Relaxed structures: I-42m Cu2CdSnTe4(001) on Pm-3m SrTiO3(100)

2 cells of Cu2CdSnTe4(001) on 5 of SrTiO3(100), with [110] along [012]; the film is strained by −0.7% and −0.7% in the plane and +1.0% along its normal. The learned potential PET-MAD placed the film on the substrate, for up to three pairs of terminations. DFT then relaxed up to 6 Å on each side of the interface, with the rest of the substrate held and the rest of the film rigid, and the same atoms of each slab alone.

The interface (8 Cd, 16 Cu, 75 O, 8 Sn, 25 Sr, 32 Te and 25 Ti atoms), relaxed in r2SCAN+rVV10:
189
Lattice="3.902 7.804 0 -7.804 3.902 0 0 0 56" pbc="T T F"
Ti -2.012 1.904 6.749
O -3.856 1.98 6.661
O 0.046 1.979 6.661
O -5.815 3.937 6.655
O -1.913 3.937 6.655
Ti -5.914 5.806 6.749
Ti -2.012 5.806 6.749
Ti 1.89 5.806 6.749
O -3.856 5.881 6.661
O 0.046 5.881 6.661
O -5.815 7.839 6.655
O -1.913 7.839 6.655
O 1.989 7.839 6.655
Ti -2.012 9.708 6.749
O -3.856 9.783 6.661
Sr -3.937 3.886 8.489
Sr -0.035 3.886 8.489
Sr -3.937 7.787 8.489
Sr -0.035 7.787 8.489
Sr 3.867 7.787 8.489
O -1.932 1.957 8.59
O -5.834 5.859 8.59
O -1.932 5.859 8.59
O 1.97 5.859 8.59
O -1.932 9.761 8.59
O -3.88 1.952 10.54
O 0.022 1.952 10.54
O -5.825 3.902 10.541
O -1.923 3.902 10.541
O -3.88 5.854 10.54
O 0.022 5.854 10.54
O -5.825 7.804 10.541
O -1.923 7.804 10.541
O 1.979 7.804 10.541
O -3.88 9.756 10.54
Ti -1.994 1.948 10.557
Ti -5.896 5.85 10.557
Ti -1.994 5.85 10.557
Ti 1.908 5.85 10.557
Ti -1.994 9.752 10.557
Sr 0 0 12.479
O -1.951 1.951 12.479
Sr -3.902 3.902 12.479
Sr 0 3.902 12.479
O -5.853 5.853 12.479
O -1.951 5.853 12.479
O 1.951 5.853 12.479
Sr -3.902 7.804 12.479
Sr 0 7.804 12.479
O -1.951 9.755 12.479
O -3.902 1.951 14.43
Ti -1.951 1.951 14.43
O 0 1.951 14.43
O -5.853 3.902 14.43
O -1.951 3.902 14.43
O 1.951 3.902 14.43
Ti -5.853 5.853 14.43
O -3.902 5.853 14.43
Ti -1.951 5.853 14.43
O 0 5.853 14.43
Ti 1.951 5.853 14.43
O -1.951 7.804 14.43
O 1.951 7.804 14.43
O -3.902 9.755 14.43
Ti -1.951 9.755 14.43
Sr 0 0 16.381
O -1.951 1.951 16.381
Sr -3.902 3.902 16.381
Sr 0 3.902 16.381
O -5.853 5.853 16.381
O -1.951 5.853 16.381
O 1.951 5.853 16.381
Sr -3.902 7.804 16.381
Sr 0 7.804 16.381
O -1.951 9.755 16.381
O -3.902 1.951 18.332
Ti -1.951 1.951 18.332
O 0 1.951 18.332
O -5.853 3.902 18.332
O -1.951 3.902 18.332
O 1.951 3.902 18.332
Ti -5.853 5.853 18.332
O -3.902 5.853 18.332
Ti -1.951 5.853 18.332
O 0 5.853 18.332
Ti 1.951 5.853 18.332
O -1.951 7.804 18.332
O 1.951 7.804 18.332
O -3.902 9.755 18.332
Ti -1.951 9.755 18.332
Sr -3.929 3.903 20.246
Sr 0.026 3.901 20.247
Sr -3.919 7.813 20.24
Sr -0.001 7.804 20.245
Sr -3.887 11.697 20.24
O -1.956 1.962 20.311
O -1.944 5.841 20.31
O -5.854 5.853 20.253
O 1.922 5.876 20.254
O -1.921 9.732 20.254
O -3.901 9.755 22.138
O -5.845 3.906 22.172
O 1.943 3.897 22.172
Ti -1.951 1.947 22.251
O -0.021 1.947 22.264
O -1.95 3.901 22.302
Ti -5.855 5.853 22.286
O -3.881 5.856 22.259
Ti -1.954 5.856 22.25
O -0.003 5.86 22.259
Ti 1.953 5.859 22.266
O -1.953 7.792 22.267
O 1.954 7.815 22.269
Ti -1.957 9.749 22.264
O 0.004 9.747 22.255
Sr -3.932 3.886 24.023
Sr 0.027 3.918 24.026
Sr -3.973 7.845 24.001
Sr -3.832 11.662 24.002
O 2.041 5.777 24.124
O -5.85 5.853 24.131
Sr -0.005 7.806 24.051
O -2.035 9.828 24.123
O -2.02 1.946 24.29
O -1.887 5.857 24.288
Cu -1.619 1.423 26.093
Cu -2.294 6.36 26.095
Te 1.796 6.884 27.062
Te -1.811 8.702 27.067
Te 0.037 2.991 27.247
Te -3.932 4.777 27.251
Cd -3.911 9.743 28.719
Cd -1.947 3.881 29.002
Sn -5.851 5.835 28.958
Sn -0.007 7.789 28.97
Te -6.848 3.844 30.641
Te -4.859 7.828 30.641
Te -2.941 1.916 30.727
Te -0.963 5.852 30.727
Cu -0.975 0.957 32.027
Cu -4.877 2.907 32.032
Cu 0.976 4.858 32.032
Cu -2.926 6.81 32.027
Te -0.024 2.917 33.381
Te -3.892 4.86 33.38
Te 1.961 6.811 33.38
Te -1.975 8.77 33.381
Sn -1.961 3.885 35.149
Cd -5.861 5.836 35.148
Cd -0.008 7.787 35.148
Sn -3.912 9.739 35.149
Te -2.92 1.945 36.917
Te -6.836 3.865 36.916
Te -0.983 5.816 36.916
Te -4.871 7.798 36.917
Cu -0.975 0.956 38.271
Cu -4.877 2.908 38.266
Cu 0.976 4.859 38.266
Cu -2.926 6.809 38.271
Te 0.01 2.909 39.619
Te -3.926 4.868 39.62
Te 1.927 6.819 39.62
Te -1.941 8.762 39.619
Cd -1.959 3.885 41.387
Sn -5.863 5.837 41.388
Sn -0.01 7.787 41.388
Cd -3.91 9.739 41.387
Te -2.934 1.915 43.155
Te -6.822 3.896 43.156
Te -0.969 5.847 43.156
Te -4.885 7.767 43.155
Cu -0.975 0.957 44.505
Cu -4.877 2.907 44.51
Cu 0.976 4.858 44.51
Cu -2.926 6.81 44.505
Te 0 2.917 45.851
Te -3.903 4.853 45.85
Te 1.95 6.803 45.85
Te -1.951 8.77 45.851
Sn -1.958 3.88 47.598
Sn -3.909 9.733 47.598
Cd -5.855 5.832 47.676
Cd -0.002 7.783 47.676
Te -2.68 1.877 49.393
Cu -4.873 2.894 49.387
Te -7.062 3.921 49.389
Cu 0.979 4.845 49.387
Te -1.21 5.872 49.389
Te -4.631 7.73 49.393

The strained slab of I-42m Cu2CdSnTe4(001) alone (8 Cd, 16 Cu, 8 Sn and 32 Te atoms), relaxed in r2SCAN+rVV10:
64
Lattice="3.902 7.804 0 -7.804 3.902 0 0 0 35.84" pbc="T T F"
Cu -0.983 0.97 6.797
Te 0.159 3.095 6.786
Te -4.06 4.682 6.785
Te 1.795 6.637 6.786
Cu -2.934 6.817 6.795
Te -1.794 8.944 6.785
Cd -1.956 3.872 8.518
Cd -3.907 9.725 8.519
Sn -5.86 5.826 8.591
Sn -0.008 7.777 8.591
Te -2.923 1.921 10.339
Te -6.84 3.874 10.339
Te -0.987 5.825 10.339
Te -4.874 7.773 10.339
Cu -0.979 0.946 11.678
Cu -4.881 2.896 11.683
Cu 0.972 4.847 11.683
Cu -2.93 6.799 11.678
Te -0.028 2.906 13.032
Te -3.895 4.849 13.031
Te 1.958 6.8 13.031
Te -1.979 8.759 13.032
Sn -1.964 3.874 14.8
Cd -5.865 5.825 14.799
Cd -0.012 7.776 14.799
Sn -3.915 9.727 14.8
Te -2.924 1.934 16.568
Te -6.84 3.854 16.567
Te -0.987 5.805 16.567
Te -4.875 7.787 16.568
Cu -0.979 0.945 17.922
Cu -4.881 2.897 17.916
Cu 0.972 4.848 17.916
Cu -2.93 6.798 17.922
Te 0.007 2.898 19.27
Te -3.93 4.857 19.271
Te 1.923 6.808 19.271
Te -1.944 8.751 19.27
Cd -1.963 3.874 21.038
Sn -5.866 5.825 21.039
Sn -0.013 7.776 21.039
Cd -3.914 9.727 21.038
Te -2.938 1.903 22.806
Te -6.826 3.885 22.807
Te -0.973 5.836 22.807
Te -4.889 7.756 22.806
Cu -0.979 0.946 24.156
Cu -4.881 2.896 24.161
Cu 0.972 4.847 24.161
Cu -2.93 6.799 24.156
Te -0.004 2.906 25.502
Te -3.906 4.841 25.501
Te 1.946 6.792 25.501
Te -1.955 8.759 25.502
Sn -1.961 3.869 27.248
Sn -3.912 9.722 27.248
Cd -5.858 5.821 27.327
Cd -0.005 7.772 27.327
Te -2.684 1.866 29.043
Cu -4.877 2.883 29.038
Te -7.066 3.91 29.04
Cu 0.976 4.834 29.038
Te -1.213 5.861 29.04
Te -4.635 7.719 29.043

The interface (8 Cd, 16 Cu, 75 O, 8 Sn, 25 Sr, 32 Te and 25 Ti atoms), relaxed in r2SCAN+rVV10:
189
Lattice="3.902 7.804 0 -7.804 3.902 0 0 0 56" pbc="T T F"
O -1.954 1.948 6.654
O -5.856 5.85 6.654
O -1.954 5.85 6.654
O 1.948 5.85 6.654
O -1.954 9.752 6.654
Sr -7.8 3.904 6.862
Sr -3.898 3.904 6.862
Sr 0.004 3.904 6.862
Sr -3.898 7.806 6.862
Sr 0.004 7.806 6.862
O -0.001 1.949 8.6
Ti -1.95 1.952 8.554
O -5.854 3.9 8.599
O -1.952 3.9 8.599
O 1.95 3.9 8.599
Ti -5.852 5.854 8.554
O -3.903 5.851 8.6
Ti -1.95 5.854 8.554
O -0.001 5.851 8.6
Ti 1.952 5.854 8.554
O -1.952 7.802 8.599
O 1.95 7.802 8.599
O -3.903 9.753 8.6
Ti -1.95 9.756 8.554
O -0.001 9.753 8.6
O -1.952 1.949 10.565
Sr -7.802 3.903 10.607
Sr -3.9 3.903 10.607
Sr 0.002 3.903 10.607
O -5.854 5.851 10.565
O -1.952 5.851 10.565
O 1.95 5.851 10.565
Sr -3.9 7.805 10.607
Sr 0.002 7.805 10.607
O -1.952 9.753 10.565
O -3.902 1.951 12.5
Ti -1.951 1.951 12.5
O 0 1.951 12.5
O -5.853 3.902 12.5
O -1.951 3.902 12.5
O 1.951 3.902 12.5
Ti -5.853 5.853 12.5
O -3.902 5.853 12.5
Ti -1.951 5.853 12.5
O 0 5.853 12.5
Ti 1.951 5.853 12.5
O -1.951 7.804 12.5
O 1.951 7.804 12.5
O -3.902 9.755 12.5
Ti -1.951 9.755 12.5
Sr 0 0 14.451
O -1.951 1.951 14.451
Sr -3.902 3.902 14.451
Sr 0 3.902 14.451
O -5.853 5.853 14.451
O -1.951 5.853 14.451
O 1.951 5.853 14.451
Sr -3.902 7.804 14.451
Sr 0 7.804 14.451
O -1.951 9.755 14.451
O -3.902 1.951 16.402
Ti -1.951 1.951 16.402
O 0 1.951 16.402
O -5.853 3.902 16.402
O -1.951 3.902 16.402
O 1.951 3.902 16.402
Ti -5.853 5.853 16.402
O -3.902 5.853 16.402
Ti -1.951 5.853 16.402
O 0 5.853 16.402
Ti 1.951 5.853 16.402
O -1.951 7.804 16.402
O 1.951 7.804 16.402
O -3.902 9.755 16.402
Ti -1.951 9.755 16.402
Sr 0 0 18.353
O -1.951 1.951 18.353
Sr -3.902 3.902 18.353
Sr 0 3.902 18.353
O -5.853 5.853 18.353
O -1.951 5.853 18.353
O 1.951 5.853 18.353
Sr -3.902 7.804 18.353
Sr 0 7.804 18.353
O -1.951 9.755 18.353
O 0.007 1.943 20.319
Ti -1.979 1.971 20.267
O -5.845 3.897 20.294
O -1.936 3.896 20.289
O -3.889 5.84 20.297
O 0.008 5.849 20.297
Ti -5.877 5.867 20.295
Ti -1.975 5.869 20.284
Ti 1.924 5.866 20.303
O -5.841 7.796 20.284
O -1.94 7.795 20.298
O 1.968 7.797 20.301
O -3.885 9.747 20.314
O 0.011 9.747 20.252
Ti -1.971 9.767 20.271
O -2.019 1.95 22.233
O -1.865 9.76 22.232
Sr -3.915 3.916 22.323
Sr 0.019 3.935 22.343
O -1.937 5.834 22.261
O 1.947 5.818 22.259
O -5.816 5.868 22.259
Sr -3.964 7.806 22.348
Sr -0.021 7.815 22.33
Sr 3.875 7.801 22.3
O 0.006 1.931 24.076
Ti -1.93 2.005 24.058
O -5.822 3.883 24.127
O -1.901 3.883 24.112
Ti -5.892 5.792 24.143
Ti -2.017 5.886 24.111
O -1.952 7.791 24.087
O 1.973 7.805 24.114
O -3.85 9.748 24.092
Ti -2.029 9.755 24.062
O -3.873 5.832 24.178
O 0.034 5.855 24.188
Ti 1.871 5.948 24.162
O -5.828 7.778 24.218
O 0.035 9.736 24.256
Cu -5.854 7.784 26.16
Cu -0.013 9.741 26.231
Te -2.849 4.012 27.125
Te 2.791 6.038 27.15
Te -1.107 7.677 27.111
Te -6.735 5.652 27.168
Cd -0.931 2.902 28.84
Cd -3.023 8.775 28.836
Sn 0.829 6.862 28.944
Sn -4.782 4.815 28.957
Te 1.923 8.782 30.646
Te -1.99 10.702 30.649
Te -0.034 4.859 30.675
Te -3.93 6.83 30.677
Cu 1.918 3.892 32.004
Cu -1.985 5.842 32.009
Cu 3.868 7.793 32.009
Cu -0.033 9.745 32.004
Te 0.937 1.949 33.358
Te -2.938 3.877 33.358
Te -1.014 7.802 33.358
Te -4.889 9.73 33.358
Sn -1.001 2.909 35.126
Cd -4.904 4.862 35.126
Cd 0.949 6.813 35.126
Sn -2.952 8.762 35.126
Te -0.043 4.85 36.894
Te -3.929 6.83 36.894
Te 1.924 8.781 36.894
Te -1.994 10.703 36.894
Cu 1.917 3.891 38.248
Cu -1.984 5.843 38.243
Cu 3.869 7.794 38.243
Cu -0.034 9.744 38.248
Te -2.965 3.9 39.597
Te -6.84 5.828 39.597
Te 2.888 5.851 39.597
Te -0.987 7.779 39.597
Cd -1.002 2.911 41.365
Sn -4.903 4.86 41.365
Sn 0.95 6.811 41.365
Cd -2.953 8.764 41.365
Te -0.027 4.879 43.133
Te -3.945 6.801 43.133
Te 1.908 8.752 43.133
Te -1.978 10.732 43.133
Cu 1.918 3.892 44.482
Cu -1.985 5.842 44.487
Cu 3.868 7.793 44.487
Cu -0.033 9.745 44.482
Te 0.938 1.936 45.828
Te -2.952 3.897 45.828
Te 2.901 5.848 45.828
Te -1.013 7.789 45.828
Sn -1.007 2.908 47.575
Sn -2.958 8.761 47.575
Cd -4.911 4.864 47.654
Cd 0.942 6.815 47.654
Te -2.176 1.129 49.37
Te 0.137 4.702 49.366
Cu -1.998 5.837 49.364
Te -4.127 6.982 49.37
Cu 3.855 7.788 49.364
Te -1.814 10.555 49.366
